Relaxed structures from a DFT study of these cases:
- bulk polar (Pca21) ZrO2; stress-free
- bulk hcp Ti; stress-free
- a shorted capacitor of polar (Pca21) ZrO2 (111) between Ti(0001) electrodes; 6 cation planes thick, hcp Ti strained to fit the film, single domain

They can include metastable forms, forms that only their symmetry keeps from distorting, and reference structures, such as a clean host or a free molecule. Many lattices were held, and may come from another functional. Learned potentials proposed many of the starting structures, and made any amorphous part.

A periodic stack of film and electrode (48 O, 42 Ti and 24 Zr atoms), relaxed in r2SCAN+rVV10 with its third lattice vector free:
114
Lattice="-3.5037 6.2559 0 -7.3049 0 0 2.2331 0.3219 33.3224" pbc="T T T"
Zr -3.734 0.076 0.125
Zr -4.972 3.187 0.281
Zr -8.822 3.34 0.339
O -3.235 2.026 0.733
O -6.872 3.041 1.042
O -8.826 5.39 1
O -0.469 0.503 1.72
O -4.385 3.793 2.191
O -3.167 0.041 2.28
O -1.679 3.295 2.455
O -5.306 1.24 2.852
Zr -7.125 2.131 2.997
Zr -3.329 2.064 2.979
Zr -8.505 5.343 3.123
Zr -4.966 5.441 3.195
O -6.781 4.155 3.627
O -1.517 1.27 3.963
O -3.01 5.227 4.039
O -3.909 2.596 4.831
O -7.895 5.942 5.076
O -6.654 2.17 5.213
O -5.157 5.405 5.352
O -1.508 3.361 5.843
Zr -6.835 4.211 5.876
Zr -3.314 4.299 6.001
Zr -1.195 1.226 6.078
Zr -4.979 1.297 6.189
O -10.285 6.303 6.611
O -5.034 3.41 6.939
O -3.004 1.045 6.995
O -7.417 4.729 7.76
O -0.597 1.803 8.043
O -2.854 4.304 8.177
O -5.156 1.278 8.321
O -5.005 5.482 8.823
Zr -3.038 6.341 8.846
Zr -3.309 0.161 8.943
Zr -4.703 3.347 9.051
Zr -8.476 3.423 9.151
O -2.973 2.173 9.57
O -8.537 5.538 9.889
O -6.512 3.18 9.961
O -0.128 0.618 10.717
O -4.074 3.953 11.015
O -2.854 0.166 11.125
O -1.357 3.419 11.297
O -5.001 1.378 11.729
Zr -3.037 2.21 11.833
Zr -6.829 2.266 11.934
Zr -8.181 5.503 11.988
Zr -4.683 5.576 12.064
O -6.479 4.271 12.533
O -1.255 1.423 12.867
O -2.683 5.415 12.925
O -3.63 2.728 13.706
O -7.488 6.155 13.906
O -6.376 2.18 14.124
O -4.853 5.565 14.206
Zr -6.469 4.314 14.735
Zr -3.092 4.476 14.785
O -1.176 3.548 14.92
Zr -0.856 1.29 15.045
Zr -4.656 1.373 15.114
O -4.78 3.522 15.928
O -2.677 1.625 16.312
Ti -1.098 4.023 16.853
Ti -2.53 6.211 17.214
Ti -4.73 4.882 17.445
Ti -6.93 6.209 17.477
O -4.959 1.344 17.571
Ti -3.561 2.802 17.917
Ti -6.354 2.796 17.976
Ti -1.311 1.437 18.072
Ti -1.735 4.089 19.39
Ti -5.043 0.813 19.662
Ti -6.442 5.004 19.671
Ti -3.736 5.972 19.827
Ti -2.534 1.541 20.611
Ti 0.121 2.406 20.772
Ti -4.506 3.409 20.753
Ti -1.978 4.23 21.925
Ti -6.601 5.094 22.219
Ti -4.086 6.279 22.443
Ti -5.168 0.95 22.506
Ti -2.606 1.771 23.36
Ti 0.007 2.76 23.51
Ti -4.502 3.658 23.65
Ti -1.258 5.029 24.357
Ti -5.761 5.801 24.761
Ti 0.35 0.686 24.979
Ti -4.386 1.387 25.355
Ti -1.751 2.529 25.851
Ti -6.402 3.342 26.088
Ti -3.806 4.455 26.178
Ti -1.29 5.181 27.087
Ti -6.067 6.427 27.441
Ti 0.125 0.843 27.676
Ti -4.677 2.051 28.029
Ti -1.978 2.745 28.505
Ti -6.727 3.749 28.697
Ti -4.015 4.628 28.768
Ti -8.676 6.286 29.641
Ti -5.893 5.87 30.243
Ti -0.154 1.56 30.491
Ti -5.224 3.234 30.794
Ti -3.004 1.987 30.896
Ti -1.183 4.047 30.853
Ti -3.458 5.245 31.261
O -5.489 4.874 32.065
O 1.069 2.141 32.237
O -0.941 4.576 32.736
O -3.233 1.578 32.822
Zr -5.042 0.415 32.978
O -3.197 5.631 33.211
